Relaxed structures: P4/nmm Ba2OTe(001) on Fm-3m HoN(100)

4 cells of Ba2OTe(001) on 9 of HoN(100), with [010] along [011]; the film is strained by +1.9% and +1.9% in the plane and −0.5% along its normal. The learned potential PET-MAD placed the film on the substrate, for up to three pairs of terminations. DFT then relaxed up to 6 Å on each side of the interface, with the rest of the substrate held and the rest of the film rigid, and the same atoms of each slab alone.

The interface (32 Ba, 90 Ho, 90 N, 16 O and 16 Te atoms), relaxed in r2SCAN+rVV10:
244
Lattice="10.2764 0 0 0 10.2764 0 0 0 56" pbc="T T F"
Ho 1.712 1.711 7.264
Ho 5.138 1.711 7.264
Ho 8.563 1.711 7.264
N 3.421 3.423 7.307
N 6.847 3.423 7.307
N 10.272 3.423 7.307
Ho 1.712 5.136 7.264
Ho 5.138 5.136 7.264
Ho 8.563 5.136 7.264
N 3.421 6.848 7.307
N 6.847 6.848 7.307
N 10.272 6.848 7.307
Ho 1.712 8.562 7.264
Ho 5.138 8.562 7.264
Ho 8.563 8.562 7.264
N 3.421 10.274 7.307
N 6.847 10.274 7.307
N 10.272 10.274 7.307
N 1.709 1.713 9.641
N 5.134 1.713 9.641
N 8.56 1.713 9.641
N 1.709 5.138 9.641
N 5.134 5.138 9.641
N 8.56 5.138 9.641
N 1.709 8.563 9.641
N 5.134 8.563 9.641
N 8.56 8.563 9.641
Ho 0.002 0 9.659
Ho 3.428 0 9.659
Ho 6.853 0 9.659
Ho 0.002 3.425 9.659
Ho 3.428 3.425 9.659
Ho 6.853 3.425 9.659
Ho 0.002 6.851 9.659
Ho 3.428 6.851 9.659
Ho 6.853 6.851 9.659
N 0 0 12.128
N 3.425 0 12.128
N 6.851 0 12.128
Ho 1.713 1.713 12.128
Ho 5.138 1.713 12.128
Ho 8.564 1.713 12.128
N 0 3.425 12.128
N 3.425 3.425 12.128
N 6.851 3.425 12.128
Ho 1.713 5.138 12.128
Ho 5.138 5.138 12.128
Ho 8.564 5.138 12.128
N 0 6.851 12.128
N 3.425 6.851 12.128
N 6.851 6.851 12.128
Ho 1.713 8.564 12.128
Ho 5.138 8.564 12.128
Ho 8.564 8.564 12.128
Ho 0 0 14.551
Ho 3.425 0 14.551
Ho 6.851 0 14.551
N 1.713 1.713 14.551
N 5.138 1.713 14.551
N 8.564 1.713 14.551
Ho 0 3.425 14.551
Ho 3.425 3.425 14.551
Ho 6.851 3.425 14.551
N 1.713 5.138 14.551
N 5.138 5.138 14.551
N 8.564 5.138 14.551
Ho 0 6.851 14.551
Ho 3.425 6.851 14.551
Ho 6.851 6.851 14.551
N 1.713 8.564 14.551
N 5.138 8.564 14.551
N 8.564 8.564 14.551
N 0 0 16.973
N 3.425 0 16.973
N 6.851 0 16.973
Ho 1.713 1.713 16.973
Ho 5.138 1.713 16.973
Ho 8.564 1.713 16.973
N 0 3.425 16.973
N 3.425 3.425 16.973
N 6.851 3.425 16.973
Ho 1.713 5.138 16.973
Ho 5.138 5.138 16.973
Ho 8.564 5.138 16.973
N 0 6.851 16.973
N 3.425 6.851 16.973
N 6.851 6.851 16.973
Ho 1.713 8.564 16.973
Ho 5.138 8.564 16.973
Ho 8.564 8.564 16.973
Ho 0 0 19.395
Ho 3.425 0 19.395
Ho 6.851 0 19.395
N 1.713 1.713 19.395
N 5.138 1.713 19.395
N 8.564 1.713 19.395
Ho 0 3.425 19.395
Ho 3.425 3.425 19.395
Ho 6.851 3.425 19.395
N 1.713 5.138 19.395
N 5.138 5.138 19.395
N 8.564 5.138 19.395
Ho 0 6.851 19.395
Ho 3.425 6.851 19.395
Ho 6.851 6.851 19.395
N 1.713 8.564 19.395
N 5.138 8.564 19.395
N 8.564 8.564 19.395
N 0 0 21.817
N 3.425 0 21.817
N 6.851 0 21.817
Ho 1.713 1.713 21.817
Ho 5.138 1.713 21.817
Ho 8.564 1.713 21.817
N 0 3.425 21.817
N 3.425 3.425 21.817
N 6.851 3.425 21.817
Ho 1.713 5.138 21.817
Ho 5.138 5.138 21.817
Ho 8.564 5.138 21.817
N 0 6.851 21.817
N 3.425 6.851 21.817
N 6.851 6.851 21.817
Ho 1.713 8.564 21.817
Ho 5.138 8.564 21.817
Ho 8.564 8.564 21.817
Ho 0 0 24.239
Ho 3.425 0 24.239
Ho 6.851 0 24.239
N 1.713 1.713 24.239
N 5.138 1.713 24.239
N 8.564 1.713 24.239
Ho 0 3.425 24.239
Ho 3.425 3.425 24.239
Ho 6.851 3.425 24.239
N 1.713 5.138 24.239
N 5.138 5.138 24.239
N 8.564 5.138 24.239
Ho 0 6.851 24.239
Ho 3.425 6.851 24.239
Ho 6.851 6.851 24.239
N 1.713 8.564 24.239
N 5.138 8.564 24.239
N 8.564 8.564 24.239
Ho 1.699 1.691 26.633
N 3.429 3.42 26.619
Ho 1.7 5.149 26.6
Ho 5.16 5.149 26.625
Ho 5.16 1.691 26.658
Ho 8.557 1.688 26.701
N 6.855 3.421 26.69
N 10.271 3.42 26.664
Ho 8.557 5.152 26.668
N 3.429 6.857 26.655
N 6.856 6.858 26.711
N 10.27 6.858 26.694
Ho 1.696 8.573 26.668
Ho 5.163 8.572 26.692
Ho 8.557 8.573 26.735
N 3.429 10.273 26.691
N 6.856 10.272 26.718
N 10.269 10.272 26.715
N 1.733 1.744 28.93
Ho 3.413 3.442 28.863
N 1.732 5.122 28.864
N 5.107 5.122 28.913
Ho 3.411 6.809 28.933
Ho 3.411 0.021 29.009
N 5.109 1.742 28.983
Ho 0.043 3.446 28.952
Ho 6.824 3.445 29.01
N 8.579 5.119 28.986
Ho 0.05 6.801 29.047
N 1.736 8.544 28.989
N 5.112 8.547 29.049
Ho 0.044 0.025 29.138
N 8.576 1.738 29.067
Ho 6.82 6.805 29.115
Ho 6.825 0.021 29.208
N 8.573 8.552 29.151
Ba 3.758 2.971 32.268
Ba 8.869 2.983 32.263
Ba 3.751 8.146 32.262
Ba 8.873 8.141 32.279
Te 1.143 0.394 32.555
Te 6.338 0.401 32.584
Te 1.133 5.595 32.579
Te 6.348 5.588 32.553
O 3.753 2.979 34.633
O 8.874 2.978 34.669
O 3.754 8.139 34.661
O 8.873 8.142 34.722
Ba 3.746 0.408 35.541
Ba 8.884 0.411 35.543
Ba 1.162 2.989 35.523
Ba 6.327 2.991 35.538
Ba 3.742 5.57 35.52
Ba 8.887 5.568 35.523
Ba 1.163 8.124 35.525
Ba 6.326 8.123 35.54
O 1.177 0.418 36.404
O 6.316 0.418 36.404
O 1.177 5.556 36.404
O 6.316 5.556 36.404
Te 3.746 2.987 38.493
Te 8.885 2.987 38.493
Te 3.746 8.125 38.493
Te 8.885 8.125 38.493
Ba 1.177 0.418 38.835
Ba 6.315 0.418 38.835
Ba 1.177 5.556 38.835
Ba 6.315 5.556 38.835
Ba 3.746 2.987 42.159
Ba 8.884 2.987 42.159
Ba 3.746 8.125 42.159
Ba 8.884 8.125 42.159
Te 1.177 0.418 42.5
Te 6.315 0.418 42.5
Te 1.177 5.556 42.5
Te 6.315 5.556 42.5
O 3.746 2.986 44.589
O 8.884 2.986 44.589
O 3.746 8.124 44.589
O 8.884 8.124 44.589
Ba 3.739 0.417 45.443
Ba 8.877 0.417 45.443
Ba 1.166 2.987 45.447
Ba 6.305 2.987 45.447
Ba 3.739 5.555 45.443
Ba 8.877 5.555 45.443
Ba 1.166 8.125 45.447
Ba 6.305 8.125 45.447
O 1.183 0.423 46.322
O 6.322 0.423 46.322
O 1.183 5.561 46.322
O 6.322 5.561 46.322
Te 3.751 2.991 48.377
Te 8.889 2.991 48.377
Te 3.751 8.129 48.377
Te 8.889 8.129 48.377
Ba 1.183 0.422 48.694
Ba 6.321 0.422 48.694
Ba 1.183 5.56 48.694
Ba 6.321 5.56 48.694

The strained slab of P4/nmm Ba2OTe(001) alone (32 Ba, 16 O and 16 Te atoms), relaxed in r2SCAN+rVV10:
64
Lattice="10.2764 0 0 0 10.2764 0 0 0 30.24" pbc="T T F"
Ba 3.759 2.979 6.925
Ba 8.899 2.98 6.924
Ba 3.76 8.116 6.924
Ba 8.898 8.116 6.92
Te 1.186 0.409 7.239
Te 6.326 0.409 7.239
Te 1.189 5.547 7.239
Te 6.326 5.548 7.24
O 3.762 2.978 9.297
O 8.9 2.982 9.296
O 3.76 8.118 9.296
O 8.9 8.117 9.293
Ba 3.757 0.411 10.173
Ba 8.896 0.408 10.172
Ba 1.185 2.978 10.173
Ba 6.329 2.98 10.173
Ba 3.756 5.548 10.175
Ba 8.896 5.553 10.174
Ba 1.189 8.116 10.172
Ba 6.326 8.117 10.171
O 1.189 0.404 11.03
O 6.327 0.404 11.03
O 1.189 5.542 11.03
O 6.327 5.542 11.03
Te 3.758 2.973 13.119
Te 8.896 2.973 13.119
Te 3.758 8.111 13.119
Te 8.896 8.111 13.119
Ba 1.188 0.404 13.461
Ba 6.327 0.404 13.461
Ba 1.188 5.543 13.461
Ba 6.327 5.543 13.461
Ba 3.757 2.973 16.785
Ba 8.895 2.973 16.785
Ba 3.757 8.111 16.785
Ba 8.895 8.111 16.785
Te 1.188 0.404 17.126
Te 6.327 0.404 17.126
Te 1.188 5.542 17.126
Te 6.327 5.542 17.126
O 3.757 2.973 19.215
O 8.895 2.973 19.215
O 3.757 8.111 19.215
O 8.895 8.111 19.215
Ba 3.75 0.403 20.069
Ba 8.889 0.403 20.069
Ba 1.178 2.973 20.073
Ba 6.316 2.973 20.073
Ba 3.75 5.541 20.069
Ba 8.889 5.541 20.069
Ba 1.178 8.111 20.073
Ba 6.316 8.111 20.073
O 1.195 0.41 20.949
O 6.333 0.41 20.949
O 1.195 5.548 20.949
O 6.333 5.548 20.949
Te 3.762 2.977 23.003
Te 8.9 2.977 23.003
Te 3.762 8.115 23.003
Te 8.9 8.115 23.003
Ba 1.195 0.408 23.32
Ba 6.333 0.408 23.32
Ba 1.195 5.546 23.32
Ba 6.333 5.546 23.32
